Relaxed structures from a DFT study of an N vacancy near the interface of pseudomorphic Al0.25Ga0.75N on GaN(0001)

They can include metastable forms and reference structures, such as a clean host or a free molecule. Learned potentials proposed many of the starting structures, and made any amorphous part.

A periodic cell (Al20Ga140N159, charge -4, net moment 1 μB), relaxed in r2SCAN:
319
Lattice="12.7344 0 0 0 11.0283 0 0 0 25.7721" pbc="T T T"
N 0.014 1.833 0.715
N 3.188 1.831 0.663
N 6.375 1.827 0.712
N 9.582 1.839 0.698
N 1.598 4.586 0.704
N 4.783 4.582 0.698
N 7.966 4.581 0.7
N 11.157 4.589 0.708
N 0.008 7.344 0.661
N 3.191 7.343 0.702
N 6.373 7.337 0.658
N 9.559 7.34 0.707
N 1.601 10.098 0.71
N 4.781 10.091 0.71
N 7.968 10.076 0.739
N 11.149 10.097 0.717
Ga 1.61 0.913 1.331
Ga 4.782 0.911 1.317
Ga 7.975 0.909 1.312
Ga 11.155 0.912 1.344
Ga 0.01 3.669 1.342
Ga 3.193 3.661 1.323
Ga 6.374 3.659 1.329
Ga 9.56 3.669 1.335
Ga 1.596 6.427 1.326
Ga 4.787 6.419 1.321
Ga 7.959 6.42 1.322
Ga 11.156 6.427 1.329
Ga 0.009 9.175 1.332
Ga 3.194 9.179 1.339
Ga 6.37 9.167 1.335
Ga 9.559 9.174 1.352
N 1.6 0.911 3.289
N 4.777 0.911 3.283
N 7.969 0.911 3.283
N 11.151 0.91 3.299
N 0.006 3.669 3.296
N 3.188 3.667 3.284
N 6.373 3.669 3.29
N 9.557 3.671 3.293
N 1.595 6.426 3.284
N 4.782 6.425 3.282
N 7.962 6.426 3.284
N 11.151 6.427 3.287
N 0.007 9.18 3.289
N 3.187 9.181 3.294
N 6.369 9.177 3.294
N 9.56 9.179 3.304
Ga 0.008 1.831 3.929
Ga 3.191 1.83 3.925
Ga 6.374 1.828 3.915
Ga 9.555 1.831 3.925
Ga 1.599 4.588 3.924
Ga 4.78 4.587 3.92
Ga 7.962 4.589 3.923
Ga 11.148 4.589 3.928
Ga 0.006 7.344 3.929
Ga 3.189 7.343 3.922
Ga 6.371 7.342 3.927
Ga 9.555 7.341 3.927
Ga 1.597 10.102 3.926
Ga 4.779 10.103 3.923
Ga 7.962 10.103 3.921
Ga 11.15 10.1 3.931
N 0.002 1.834 5.884
N 3.184 1.834 5.881
N 6.368 1.833 5.876
N 9.552 1.834 5.882
N 1.593 4.591 5.88
N 4.776 4.591 5.878
N 7.96 4.591 5.881
N 11.144 4.592 5.883
N 0.001 7.348 5.884
N 3.184 7.347 5.879
N 6.368 7.346 5.883
N 9.551 7.346 5.883
N 1.592 10.105 5.882
N 4.775 10.105 5.88
N 7.96 10.104 5.88
N 11.145 10.104 5.886
Ga 1.593 0.915 6.521
Ga 4.777 0.915 6.517
Ga 7.959 0.915 6.517
Ga 11.143 0.915 6.521
Ga 0.001 3.673 6.522
Ga 3.185 3.672 6.518
Ga 6.368 3.671 6.517
Ga 9.551 3.672 6.519
Ga 1.593 6.429 6.52
Ga 4.775 6.428 6.519
Ga 7.96 6.428 6.521
Ga 11.143 6.429 6.523
Ga 0.001 9.186 6.523
Ga 3.185 9.186 6.52
Ga 6.368 9.186 6.517
Ga 9.55 9.185 6.52
N 1.589 0.917 8.476
N 4.774 0.917 8.473
N 7.957 0.917 8.473
N 11.141 0.917 8.476
N 3.182 3.675 8.474
N 6.366 3.675 8.476
N 9.55 3.675 8.476
N 12.733 3.675 8.479
N 1.59 6.432 8.476
N 4.773 6.432 8.474
N 7.958 6.432 8.476
N 11.141 6.432 8.478
N 3.182 9.188 8.478
N 6.366 9.189 8.473
N 9.55 9.189 8.479
N 12.732 9.188 8.478
Ga 3.182 1.837 9.111
Ga 6.365 1.835 9.113
Ga 9.548 1.837 9.112
Ga 12.731 1.836 9.116
Ga 1.59 4.595 9.115
Ga 4.772 4.595 9.113
Ga 7.958 4.595 9.115
Ga 11.139 4.595 9.117
Ga 3.181 7.349 9.115
Ga 6.365 7.352 9.111
Ga 9.549 7.35 9.117
Ga 12.732 7.351 9.116
Ga 1.588 10.108 9.116
Ga 4.775 10.108 9.113
Ga 7.956 10.109 9.114
Ga 11.141 10.109 9.117
N 3.175 1.84 11.064
N 6.36 1.837 11.069
N 9.544 1.84 11.066
N 12.725 1.838 11.074
N 1.585 4.6 11.072
N 4.766 4.6 11.069
N 7.956 4.6 11.072
N 11.133 4.6 11.074
N 3.175 7.351 11.072
N 6.361 7.355 11.065
N 9.545 7.353 11.075
N 12.727 7.354 11.071
N 1.581 10.112 11.073
N 4.771 10.111 11.071
N 7.95 10.113 11.071
N 11.137 10.113 11.076
Ga 1.584 0.922 11.71
Ga 4.766 0.922 11.708
Ga 7.954 0.922 11.711
Ga 11.132 0.923 11.716
Ga 3.175 3.677 11.706
Ga 6.36 3.679 11.697
Ga 9.545 3.675 11.712
Ga 12.727 3.679 11.703
Ga 1.583 6.437 11.715
Ga 4.771 6.439 11.71
Ga 7.951 6.439 11.712
Ga 11.136 6.437 11.717
Ga 3.176 9.192 11.7
Ga 6.362 9.191 11.712
Ga 9.543 9.194 11.705
Ga 12.726 9.191 11.716
N 6.359 3.684 13.641
N 12.725 3.681 13.649
N 3.172 9.193 13.645
N 1.609 0.94 13.669
N 4.732 0.941 13.665
N 7.981 0.942 13.667
N 11.099 0.942 13.677
N 3.171 3.646 13.662
N 9.545 3.643 13.671
N 1.551 6.457 13.676
N 4.799 6.461 13.668
N 7.92 6.461 13.671
N 11.164 6.457 13.678
N 6.362 9.159 13.67
N 9.54 9.198 13.652
N 12.724 9.158 13.677
Al 3.17 1.845 14.268
Ga 6.357 1.843 14.284
Al 9.536 1.842 14.285
Ga 12.722 1.844 14.293
Ga 1.582 4.599 14.293
Ga 4.764 4.603 14.279
Ga 7.953 4.603 14.283
Ga 11.133 4.6 14.296
Ga 3.176 7.358 14.294
Al 6.359 7.36 14.282
Ga 9.541 7.363 14.299
Al 12.725 7.357 14.284
Ga 1.583 10.113 14.292
Ga 4.766 10.11 14.286
Ga 7.949 10.12 14.301
Ga 11.13 10.114 14.298
N 3.159 1.851 16.148
N 9.528 1.845 16.173
N 6.346 1.886 16.224
N 12.717 1.883 16.245
N 1.546 4.585 16.246
N 4.786 4.59 16.223
N 7.925 4.59 16.226
N 11.163 4.587 16.249
N 3.173 7.394 16.247
N 6.357 7.361 16.171
N 12.723 7.36 16.175
N 1.611 10.097 16.245
N 4.733 10.087 16.229
N 9.539 7.405 16.253
N 7.974 10.11 16.252
N 11.097 10.098 16.25
Ga 4.749 0.928 16.835
Ga 3.176 3.674 16.85
Al 6.354 3.691 16.82
Ga 1.585 0.932 16.852
Ga 7.928 0.947 16.893
Ga 11.115 0.933 16.858
Ga 9.536 3.675 16.857
Al 12.722 3.683 16.854
Ga 1.576 6.443 16.858
Ga 4.775 6.44 16.861
Ga 7.941 6.443 16.859
Ga 11.134 6.447 16.861
Al 3.176 9.198 16.851
Ga 6.357 9.195 16.864
Al 9.529 9.209 16.866
Ga 12.721 9.192 16.858
N 4.679 0.925 18.741
N 12.724 3.684 18.741
N 6.358 3.75 18.665
N 3.168 9.19 18.736
N 1.595 0.942 18.798
N 11.091 0.946 18.802
N 7.944 0.98 18.831
N 3.176 3.646 18.797
N 9.544 3.649 18.802
N 1.55 6.457 18.81
N 4.8 6.466 18.812
N 7.921 6.472 18.807
N 11.164 6.465 18.813
N 6.36 9.169 18.812
N 9.528 9.217 18.752
N 12.721 9.158 18.811
Al 3.168 1.837 19.405
Al 9.522 1.847 19.435
Ga 12.714 1.848 19.423
Ga 1.585 4.591 19.417
Ga 4.795 4.586 19.423
Ga 7.932 4.594 19.409
Ga 11.134 4.598 19.422
Ga 3.182 7.365 19.42
Al 6.362 7.372 19.418
Ga 9.534 7.383 19.423
Al 12.726 7.357 19.415
Ga 1.59 10.113 19.413
Ga 4.758 10.134 19.41
Ga 11.121 10.12 19.422
Ga 7.938 10.169 19.457
Ga 6.253 1.935 19.582
N 3.113 1.835 21.28
N 9.66 1.847 21.294
N 0.004 7.351 21.3
N 6.372 7.373 21.303
N 0.013 1.877 21.375
N 4.86 4.526 21.372
N 1.57 4.58 21.37
N 7.944 4.584 21.355
N 11.188 4.593 21.375
N 3.199 7.381 21.374
N 9.545 7.42 21.377
N 1.623 10.078 21.37
N 4.738 10.107 21.361
N 11.116 10.088 21.378
N 7.979 10.181 21.404
Ga 4.862 1.037 21.875
Al 6.47 3.409 21.913
Ga 1.598 0.916 21.974
Ga 11.158 0.922 21.983
Ga 3.214 3.646 21.953
Al 0.009 3.676 21.969
Ga 9.55 3.652 21.962
Ga 1.596 6.434 21.967
Ga 4.814 6.397 21.962
Ga 7.945 6.428 21.962
Ga 11.141 6.448 21.968
Ga 0 9.178 21.973
Al 3.201 9.197 21.967
Ga 6.375 9.232 21.971
Al 9.523 9.237 21.978
Ga 7.893 1.183 22.056
N 1.634 0.925 23.934
N 4.737 0.92 23.942
N 11.136 0.927 23.945
N 3.188 3.623 23.92
N 6.371 3.646 23.854
N 9.568 3.62 23.934
N 0.011 3.668 23.865
N 1.563 6.445 23.927
N 4.819 6.438 23.923
N 7.93 6.438 23.926
N 11.187 6.446 23.927
N 0.008 9.139 23.931
N 6.376 9.138 23.934
N 3.189 9.176 23.861
N 9.565 9.172 23.872
N 8.063 0.892 24.069
Ga 0.018 1.834 24.531
Al 3.202 1.822 24.526
Ga 6.394 1.804 24.496
Ga 1.603 4.581 24.518
Ga 4.801 4.565 24.5
Ga 7.952 4.563 24.503
Ga 11.152 4.583 24.521
Al 0.008 7.343 24.534
Ga 3.197 7.344 24.515
Al 6.373 7.341 24.526
Ga 9.555 7.342 24.52
Ga 1.608 10.097 24.525
Ga 4.781 10.108 24.513
Ga 7.979 10.085 24.548
Ga 11.144 10.098 24.532
Al 9.582 1.823 24.571

A periodic cell (Al20Ga140N159, charge -3), relaxed in r2SCAN:
319
Lattice="12.7344 0 0 0 11.0283 0 0 0 25.7721" pbc="T T T"
N 3.217 1.84 0.622
N 0.029 1.849 0.708
N 6.385 1.847 0.704
N 9.589 1.855 0.691
N 1.613 4.6 0.701
N 4.792 4.604 0.71
N 7.983 4.606 0.721
N 11.17 4.606 0.711
N 0.02 7.36 0.66
N 3.202 7.364 0.699
N 6.382 7.36 0.658
N 9.571 7.362 0.71
N 1.611 10.115 0.699
N 4.791 10.127 0.667
N 7.979 10.105 0.721
N 11.16 10.115 0.714
Ga 1.63 0.931 1.317
Ga 4.794 0.93 1.323
Ga 7.986 0.929 1.321
Ga 11.168 0.929 1.343
Ga 0.023 3.684 1.345
Ga 3.205 3.668 1.32
Ga 6.385 3.682 1.338
Ga 9.577 3.684 1.347
Ga 1.608 6.443 1.328
Ga 4.797 6.444 1.331
Ga 7.97 6.449 1.337
Ga 11.167 6.446 1.336
Ga 0.02 9.192 1.333
Ga 3.208 9.204 1.326
Ga 6.377 9.196 1.321
Ga 9.568 9.197 1.352
N 1.612 0.925 3.276
N 4.787 0.924 3.28
N 7.976 0.925 3.284
N 11.16 0.923 3.295
N 0.015 3.681 3.295
N 3.197 3.674 3.278
N 6.381 3.681 3.292
N 9.566 3.682 3.299
N 1.604 6.438 3.283
N 4.789 6.439 3.285
N 7.969 6.442 3.291
N 11.158 6.44 3.29
N 0.015 9.192 3.287
N 3.199 9.196 3.281
N 6.375 9.194 3.281
N 9.566 9.194 3.301
Ga 0.019 1.841 3.927
Ga 3.199 1.841 3.928
Ga 6.381 1.841 3.922
Ga 9.564 1.842 3.931
Ga 1.608 4.599 3.924
Ga 4.786 4.598 3.922
Ga 7.971 4.602 3.929
Ga 11.157 4.601 3.933
Ga 0.014 7.356 3.932
Ga 3.196 7.358 3.922
Ga 6.377 7.359 3.93
Ga 9.563 7.356 3.932
Ga 1.607 10.115 3.921
Ga 4.787 10.115 3.924
Ga 7.968 10.115 3.923
Ga 11.158 10.113 3.932
N 0.007 1.839 5.882
N 3.189 1.839 5.882
N 6.372 1.839 5.879
N 9.556 1.839 5.885
N 1.598 4.597 5.88
N 4.779 4.597 5.878
N 7.963 4.597 5.884
N 11.148 4.597 5.887
N 0.005 7.354 5.885
N 3.188 7.354 5.878
N 6.371 7.354 5.883
N 9.555 7.353 5.886
N 1.597 10.111 5.878
N 4.779 10.111 5.88
N 7.962 10.111 5.88
N 11.148 10.11 5.885
Ga 1.597 0.919 6.521
Ga 4.78 0.92 6.521
Ga 7.962 0.92 6.521
Ga 11.148 0.92 6.523
Ga 0.005 3.677 6.523
Ga 3.188 3.678 6.521
Ga 6.37 3.677 6.521
Ga 9.555 3.678 6.523
Ga 1.597 6.434 6.521
Ga 4.778 6.434 6.519
Ga 7.962 6.434 6.524
Ga 11.146 6.435 6.526
Ga 0.005 9.192 6.522
Ga 3.188 9.192 6.52
Ga 6.371 9.192 6.522
Ga 9.554 9.192 6.523
N 1.588 0.916 8.477
N 4.773 0.916 8.477
N 7.956 0.917 8.477
N 11.139 0.917 8.479
N 3.181 3.674 8.476
N 6.365 3.674 8.479
N 9.548 3.674 8.479
N 12.731 3.674 8.481
N 1.589 6.431 8.477
N 4.773 6.431 8.475
N 7.957 6.431 8.48
N 11.139 6.431 8.481
N 3.181 9.187 8.479
N 6.365 9.188 8.478
N 9.548 9.188 8.482
N 12.731 9.188 8.478
Ga 3.18 1.836 9.113
Ga 6.364 1.834 9.116
Ga 9.546 1.836 9.116
Ga 12.729 1.834 9.117
Ga 1.589 4.593 9.116
Ga 4.771 4.593 9.115
Ga 7.957 4.593 9.119
Ga 11.137 4.593 9.12
Ga 3.181 7.347 9.115
Ga 6.364 7.349 9.115
Ga 9.546 7.349 9.12
Ga 12.731 7.35 9.115
Ga 1.587 10.107 9.115
Ga 4.773 10.107 9.116
Ga 7.954 10.108 9.117
Ga 11.139 10.108 9.118
N 3.17 1.833 11.068
N 6.354 1.83 11.074
N 9.537 1.834 11.072
N 12.718 1.83 11.075
N 1.581 4.591 11.074
N 4.762 4.591 11.073
N 7.95 4.591 11.078
N 11.125 4.591 11.079
N 3.172 7.341 11.073
N 6.356 7.345 11.071
N 9.537 7.345 11.08
N 12.721 7.346 11.071
N 1.575 10.104 11.072
N 4.766 10.103 11.074
N 7.945 10.106 11.075
N 11.13 10.106 11.078
Ga 1.577 0.913 11.706
Ga 4.76 0.913 11.71
Ga 7.947 0.914 11.714
Ga 11.124 0.915 11.717
Ga 3.172 3.671 11.709
Ga 6.355 3.67 11.703
Ga 9.536 3.668 11.721
Ga 12.72 3.671 11.702
Ga 1.577 6.428 11.713
Ga 4.766 6.427 11.714
Ga 7.945 6.426 11.72
Ga 11.13 6.429 11.717
Ga 3.169 9.181 11.696
Ga 6.358 9.181 11.712
Ga 9.536 9.185 11.707
Ga 12.719 9.182 11.713
N 3.161 9.174 13.643
N 1.596 0.927 13.666
N 4.721 0.925 13.671
N 7.969 0.929 13.675
N 11.085 0.93 13.681
N 3.167 3.637 13.67
N 9.53 3.63 13.686
N 6.35 3.666 13.651
N 12.714 3.669 13.652
N 1.541 6.442 13.676
N 4.792 6.439 13.678
N 7.911 6.439 13.685
N 11.154 6.444 13.681
N 6.356 9.141 13.673
N 12.712 9.145 13.676
N 9.529 9.183 13.657
Al 3.155 1.832 14.259
Ga 6.346 1.829 14.29
Al 9.522 1.828 14.292
Ga 12.709 1.831 14.288
Ga 1.572 4.585 14.29
Ga 4.763 4.582 14.298
Ga 7.935 4.582 14.306
Ga 11.122 4.587 14.295
Ga 3.167 7.338 14.289
Al 6.351 7.342 14.284
Ga 9.531 7.347 14.299
Al 12.715 7.344 14.28
Ga 1.573 10.099 14.283
Ga 4.756 10.089 14.273
Ga 7.939 10.107 14.302
Ga 11.12 10.1 14.295
N 3.134 1.838 16.14
N 9.506 1.826 16.188
N 6.326 1.856 16.24
N 12.698 1.867 16.243
N 1.536 4.566 16.247
N 6.347 7.338 16.177
N 12.712 7.343 16.173
N 3.165 7.364 16.246
N 1.598 10.077 16.239
N 4.718 10.053 16.218
N 4.794 4.557 16.259
N 7.895 4.558 16.267
N 11.149 4.571 16.253
N 9.525 7.386 16.258
N 7.963 10.097 16.261
N 11.083 10.082 16.252
Ga 1.563 0.912 16.837
Ga 4.714 0.893 16.793
Ga 3.163 3.657 16.846
Al 12.709 3.667 16.849
Al 3.158 9.168 16.835
Ga 7.909 0.927 16.901
Ga 11.1 0.915 16.855
Al 6.341 3.636 16.884
Ga 9.527 3.659 16.863
Ga 1.563 6.424 16.851
Ga 4.766 6.417 16.862
Ga 7.93 6.423 16.86
Ga 11.124 6.433 16.857
Ga 6.347 9.174 16.854
Al 9.518 9.192 16.864
Ga 12.708 9.175 16.85
N 4.604 0.865 18.692
N 12.715 3.67 18.739
N 3.143 9.148 18.721
N 1.563 0.922 18.788
N 11.068 0.933 18.803
N 3.169 3.629 18.8
N 6.349 3.61 18.784
N 9.538 3.637 18.813
N 1.538 6.437 18.806
N 4.801 6.426 18.822
N 7.909 6.44 18.812
N 11.155 6.455 18.813
N 6.352 9.145 18.806
N 12.705 9.144 18.805
N 9.513 9.204 18.754
N 7.91 0.968 18.865
Al 3.125 1.818 19.373
Al 9.513 1.84 19.435
Ga 12.694 1.837 19.415
Ga 1.575 4.578 19.411
Ga 4.787 4.553 19.438
Ga 7.934 4.572 19.422
Ga 11.133 4.593 19.419
Ga 3.171 7.331 19.413
Al 6.357 7.349 19.417
Al 12.72 7.347 19.411
Ga 9.528 7.37 19.42
Ga 1.575 10.092 19.4
Ga 4.728 10.074 19.377
Ga 11.111 10.108 19.417
Ga 7.928 10.143 19.463
Ga 6.166 1.751 19.559
N 3.123 1.841 21.256
N 9.656 1.873 21.298
N 0.011 7.357 21.296
N 6.379 7.37 21.302
N 4.723 10.055 21.331
N 0.016 1.882 21.368
N 4.899 4.502 21.395
N 1.585 4.576 21.366
N 7.988 4.631 21.37
N 11.207 4.608 21.373
N 3.202 7.36 21.369
N 9.555 7.445 21.374
N 1.624 10.076 21.357
N 11.117 10.102 21.373
N 7.971 10.213 21.41
Ga 4.838 0.972 21.717
Ga 1.602 0.913 21.961
Ga 11.162 0.931 21.983
Ga 7.92 1.243 22.049
Ga 3.219 3.65 21.955
Al 6.543 3.598 22.034
Al 0.023 3.681 21.968
Ga 9.59 3.683 21.976
Ga 1.595 6.431 21.97
Ga 4.82 6.405 21.969
Ga 7.97 6.474 21.974
Ga 11.15 6.465 21.971
Al 3.188 9.177 21.958
Ga 6.378 9.229 21.96
Ga 12.733 9.184 21.969
Al 9.526 9.262 21.978
N 4.803 0.975 23.791
N 3.202 9.2 23.849
N 1.658 0.942 23.916
N 11.147 0.948 23.941
N 3.208 3.646 23.913
N 9.583 3.647 23.94
N 0.025 3.684 23.861
N 6.393 3.707 23.913
N 1.574 6.461 23.925
N 4.829 6.462 23.922
N 7.946 6.469 23.932
N 11.196 6.466 23.927
N 0.017 9.156 23.925
N 6.388 9.16 23.92
N 9.573 9.201 23.869
N 8.063 0.934 24.026
Ga 0.038 1.85 24.529
Al 3.239 1.838 24.48
Ga 6.413 1.846 24.509
Ga 1.615 4.597 24.521
Ga 4.799 4.604 24.529
Ga 7.991 4.611 24.546
Ga 11.174 4.604 24.53
Al 0.019 7.361 24.536
Ga 3.206 7.368 24.518
Al 6.384 7.367 24.532
Ga 9.571 7.373 24.53
Ga 1.617 10.113 24.519
Ga 4.8 10.149 24.467
Ga 7.987 10.116 24.533
Ga 11.157 10.117 24.534
Al 9.597 1.848 24.57

A periodic cell (Al20Ga140N159, charge -2, net moment 1 μB), relaxed in r2SCAN:
319
Lattice="12.7344 0 0 0 11.0283 0 0 0 25.7721" pbc="T T T"
N 3.215 1.839 0.627
N 0.028 1.848 0.711
N 6.383 1.847 0.708
N 9.587 1.854 0.695
N 1.611 4.599 0.705
N 4.79 4.603 0.714
N 7.982 4.606 0.726
N 11.168 4.605 0.714
N 0.018 7.359 0.664
N 3.201 7.363 0.703
N 6.381 7.359 0.663
N 9.57 7.362 0.714
N 1.61 10.114 0.703
N 4.79 10.126 0.672
N 7.977 10.105 0.724
N 11.159 10.115 0.717
Ga 1.628 0.93 1.318
Ga 4.792 0.929 1.323
Ga 7.984 0.928 1.321
Ga 11.166 0.928 1.343
Ga 0.022 3.683 1.346
Ga 3.203 3.667 1.321
Ga 6.384 3.681 1.338
Ga 9.575 3.683 1.347
Ga 1.606 6.442 1.329
Ga 4.795 6.443 1.331
Ga 7.969 6.449 1.337
Ga 11.165 6.445 1.336
Ga 0.019 9.191 1.333
Ga 3.207 9.203 1.327
Ga 6.375 9.195 1.322
Ga 9.566 9.196 1.352
N 1.61 0.925 3.28
N 4.785 0.923 3.283
N 7.974 0.925 3.287
N 11.158 0.923 3.298
N 0.013 3.68 3.298
N 3.195 3.674 3.282
N 6.379 3.681 3.295
N 9.565 3.682 3.302
N 1.602 6.438 3.287
N 4.788 6.439 3.289
N 7.968 6.442 3.294
N 11.157 6.439 3.293
N 0.014 9.192 3.29
N 3.197 9.196 3.285
N 6.373 9.193 3.284
N 9.564 9.194 3.304
Ga 0.017 1.841 3.927
Ga 3.197 1.84 3.928
Ga 6.38 1.84 3.921
Ga 9.562 1.841 3.93
Ga 1.607 4.598 3.924
Ga 4.785 4.598 3.921
Ga 7.969 4.601 3.928
Ga 11.156 4.601 3.933
Ga 0.013 7.356 3.931
Ga 3.195 7.357 3.922
Ga 6.376 7.359 3.929
Ga 9.562 7.355 3.932
Ga 1.605 10.114 3.921
Ga 4.786 10.115 3.924
Ga 7.966 10.115 3.922
Ga 11.156 10.112 3.931
N 0.006 1.839 5.883
N 3.188 1.839 5.883
N 6.371 1.839 5.88
N 9.555 1.839 5.886
N 1.597 4.596 5.881
N 4.779 4.596 5.88
N 7.963 4.597 5.885
N 11.148 4.597 5.888
N 0.004 7.353 5.886
N 3.187 7.354 5.88
N 6.371 7.354 5.885
N 9.555 7.352 5.887
N 1.596 10.111 5.879
N 4.779 10.111 5.881
N 7.962 10.11 5.881
N 11.148 10.11 5.886
Ga 1.596 0.919 6.521
Ga 4.78 0.92 6.52
Ga 7.962 0.919 6.52
Ga 11.147 0.92 6.521
Ga 0.005 3.677 6.522
Ga 3.188 3.677 6.52
Ga 6.37 3.676 6.519
Ga 9.554 3.677 6.522
Ga 1.596 6.434 6.52
Ga 4.778 6.434 6.518
Ga 7.962 6.434 6.523
Ga 11.146 6.434 6.525
Ga 0.005 9.192 6.521
Ga 3.187 9.191 6.519
Ga 6.37 9.192 6.521
Ga 9.553 9.191 6.522
N 1.588 0.917 8.476
N 4.773 0.916 8.476
N 7.956 0.917 8.476
N 11.139 0.917 8.477
N 3.181 3.674 8.475
N 6.365 3.674 8.478
N 9.548 3.674 8.478
N 12.731 3.674 8.48
N 1.589 6.431 8.476
N 4.773 6.431 8.474
N 7.957 6.431 8.479
N 11.139 6.431 8.48
N 3.181 9.187 8.477
N 6.365 9.188 8.476
N 9.548 9.188 8.48
N 12.731 9.188 8.477
Ga 3.18 1.836 9.111
Ga 6.364 1.834 9.115
Ga 9.547 1.836 9.114
Ga 12.729 1.834 9.115
Ga 1.589 4.593 9.115
Ga 4.772 4.593 9.114
Ga 7.957 4.593 9.117
Ga 11.137 4.593 9.118
Ga 3.181 7.347 9.114
Ga 6.364 7.349 9.114
Ga 9.546 7.349 9.119
Ga 12.731 7.35 9.114
Ga 1.587 10.107 9.113
Ga 4.773 10.107 9.114
Ga 7.954 10.108 9.115
Ga 11.139 10.108 9.117
N 3.171 1.834 11.065
N 6.356 1.83 11.071
N 9.538 1.834 11.068
N 12.719 1.831 11.072
N 1.582 4.592 11.071
N 4.764 4.591 11.07
N 7.951 4.591 11.075
N 11.127 4.592 11.076
N 3.174 7.341 11.07
N 6.358 7.345 11.068
N 9.539 7.345 11.076
N 12.723 7.347 11.068
N 1.577 10.104 11.069
N 4.768 10.103 11.071
N 7.946 10.106 11.071
N 11.132 10.106 11.074
Ga 1.578 0.914 11.705
Ga 4.762 0.914 11.709
Ga 7.948 0.915 11.713
Ga 11.126 0.915 11.716
Ga 3.173 3.672 11.708
Ga 6.356 3.671 11.702
Ga 9.538 3.668 11.719
Ga 12.722 3.671 11.701
Ga 1.578 6.428 11.712
Ga 4.767 6.427 11.713
Ga 7.947 6.427 11.718
Ga 11.132 6.429 11.716
Ga 3.171 9.182 11.695
Ga 6.359 9.181 11.711
Ga 9.537 9.186 11.705
Ga 12.721 9.183 11.712
N 6.351 3.667 13.648
N 12.715 3.67 13.648
N 3.162 9.175 13.639
N 1.598 0.927 13.662
N 4.723 0.926 13.667
N 7.97 0.93 13.671
N 11.086 0.93 13.677
N 3.168 3.638 13.666
N 9.531 3.631 13.681
N 1.542 6.443 13.672
N 4.793 6.44 13.674
N 7.913 6.439 13.68
N 11.155 6.445 13.676
N 6.357 9.142 13.669
N 12.713 9.146 13.672
N 9.53 9.184 13.653
Al 3.156 1.833 14.258
Ga 6.348 1.829 14.289
Al 9.524 1.828 14.29
Ga 12.711 1.831 14.288
Ga 1.574 4.586 14.289
Ga 4.764 4.583 14.298
Ga 7.937 4.582 14.305
Ga 11.124 4.588 14.295
Ga 3.168 7.339 14.289
Al 6.352 7.342 14.282
Ga 9.532 7.348 14.298
Al 12.716 7.344 14.279
Ga 1.574 10.099 14.283
Ga 4.758 10.089 14.273
Ga 7.941 10.107 14.301
Ga 11.121 10.101 14.294
N 3.136 1.838 16.138
N 9.509 1.827 16.185
N 6.328 1.856 16.237
N 12.7 1.867 16.24
N 1.538 4.567 16.244
N 11.15 4.572 16.25
N 6.349 7.339 16.174
N 12.714 7.343 16.171
N 3.166 7.364 16.243
N 1.6 10.078 16.236
N 4.72 10.054 16.215
N 11.085 10.082 16.248
N 4.795 4.558 16.256
N 7.897 4.559 16.264
N 9.527 7.386 16.255
N 7.964 10.097 16.257
Ga 1.565 0.912 16.838
Ga 4.715 0.894 16.795
Ga 3.164 3.658 16.847
Al 12.711 3.667 16.849
Al 3.159 9.169 16.835
Ga 7.911 0.927 16.9
Ga 11.102 0.916 16.855
Al 6.343 3.637 16.883
Ga 9.529 3.659 16.863
Ga 1.565 6.424 16.852
Ga 4.768 6.418 16.863
Ga 7.931 6.424 16.861
Ga 11.126 6.433 16.858
Ga 6.348 9.174 16.855
Al 9.52 9.192 16.863
Ga 12.71 9.176 16.851
N 4.607 0.866 18.693
N 12.716 3.671 18.738
N 3.144 9.149 18.721
N 1.565 0.923 18.788
N 11.069 0.934 18.802
N 3.17 3.63 18.799
N 6.35 3.612 18.783
N 9.539 3.638 18.811
N 1.538 6.438 18.806
N 4.802 6.427 18.821
N 7.91 6.44 18.811
N 11.155 6.456 18.812
N 6.353 9.146 18.805
N 12.706 9.145 18.804
N 9.514 9.204 18.753
N 7.912 0.967 18.862
Al 3.127 1.819 19.375
Al 9.514 1.84 19.435
Ga 12.695 1.837 19.417
Ga 1.575 4.579 19.413
Ga 4.788 4.554 19.439
Ga 7.935 4.572 19.423
Ga 11.134 4.593 19.42
Ga 3.171 7.332 19.414
Al 6.358 7.349 19.418
Al 12.72 7.348 19.412
Ga 9.529 7.37 19.421
Ga 1.576 10.093 19.402
Ga 4.729 10.075 19.379
Ga 11.112 10.108 19.418
Ga 7.929 10.143 19.463
Ga 6.17 1.751 19.558
N 3.126 1.842 21.259
N 9.652 1.872 21.299
N 0.01 7.357 21.298
N 6.379 7.37 21.304
N 4.724 10.055 21.333
N 0.015 1.882 21.369
N 4.898 4.503 21.396
N 1.585 4.576 21.368
N 7.987 4.63 21.371
N 11.206 4.607 21.374
N 3.201 7.36 21.37
N 9.555 7.444 21.375
N 1.624 10.077 21.358
N 11.117 10.102 21.374
N 7.97 10.212 21.411
Ga 4.839 0.971 21.719
Ga 1.602 0.914 21.962
Ga 11.161 0.931 21.983
Ga 7.918 1.239 22.05
Al 6.54 3.6 22.037
Al 0.022 3.681 21.97
Ga 3.218 3.65 21.958
Ga 9.589 3.683 21.977
Ga 1.594 6.431 21.971
Ga 4.819 6.405 21.971
Ga 7.97 6.473 21.976
Ga 11.15 6.465 21.972
Al 3.188 9.177 21.96
Ga 6.378 9.228 21.962
Ga 12.733 9.185 21.97
Al 9.526 9.262 21.98
N 4.801 0.973 23.797
N 1.656 0.941 23.919
N 11.145 0.948 23.943
N 3.206 3.646 23.917
N 9.581 3.646 23.942
N 0.024 3.683 23.864
N 6.392 3.707 23.918
N 1.573 6.46 23.928
N 4.828 6.461 23.926
N 7.945 6.469 23.936
N 11.194 6.465 23.93
N 0.016 9.156 23.928
N 3.2 9.199 23.852
N 6.387 9.16 23.923
N 9.572 9.2 23.872
N 8.06 0.934 24.028
Ga 0.036 1.849 24.529
Al 3.236 1.838 24.482
Ga 6.41 1.845 24.51
Ga 1.613 4.596 24.523
Ga 4.797 4.604 24.53
Ga 7.99 4.61 24.547
Ga 11.172 4.604 24.531
Al 0.017 7.36 24.538
Ga 3.204 7.368 24.52
Al 6.382 7.366 24.533
Ga 9.57 7.372 24.53
Ga 1.615 10.113 24.52
Ga 4.798 10.148 24.469
Ga 7.985 10.116 24.534
Ga 11.156 10.117 24.535
Al 9.595 1.847 24.571
